Relaxed crystal structures

TiPtSn (F-43m), relaxed in r2SCANh:
{"group": "F-43m", "cell": {"a": 6.17}, "sites": [["Ti", "4a", 0, 0, 0], ["Pt", "4c", 0.25, 0.25, 0.25], ["Sn", "4b", 0.5, 0.5, 0.5]]}

Sm2ZrS5 (Pnma), relaxed in r2SCAN+rVV10:
{"group": "Pnma", "cell": {"a": 11.566, "b": 7.879, "c": 7.31}, "sites": [["Sm", "8d", 0.177, 0.0015, 0.0306], ["Zr", "4c", 0.4924, 0.25, 0.0763], ["S", "4c", 0.2078, 0.25, 0.3165], ["S", "4c", 0.3164, 0.25, 0.838], ["S", "4c", 0.4964, 0.25, 0.4473], ["S", "8d", 0.0888, 0.0369, 0.6643]]}

CsCu5S3 (Pmma), relaxed in r2SCAN+rVV10:
{"group": "Pmma", "cell": {"a": 9.531, "b": 3.862, "c": 8.897}, "sites": [["Cs", "2e", 0.25, 0, 0.0549], ["Cu", "2f", 0.25, 0.5, 0.7101], ["Cu", "4i", 0.0791, 0, 0.6355], ["Cu", "4j", 0.1124, 0.5, 0.4229], ["S", "2e", 0.25, 0, 0.4524], ["S", "4j", 0.0295, 0.5, 0.7802]]}

RbCu5S3 (Pmma), relaxed in r2SCAN+rVV10:
{"group": "Pmma", "cell": {"a": 9.429, "b": 3.845, "c": 8.704}, "sites": [["Rb", "2e", 0.25, 0, 0.0609], ["Cu", "2f", 0.25, 0.5, 0.726], ["Cu", "4i", 0.0787, 0, 0.6416], ["Cu", "4j", 0.1122, 0.5, 0.4211], ["S", "2e", 0.25, 0, 0.4542], ["S", "4j", 0.0261, 0.5, 0.7906]]}
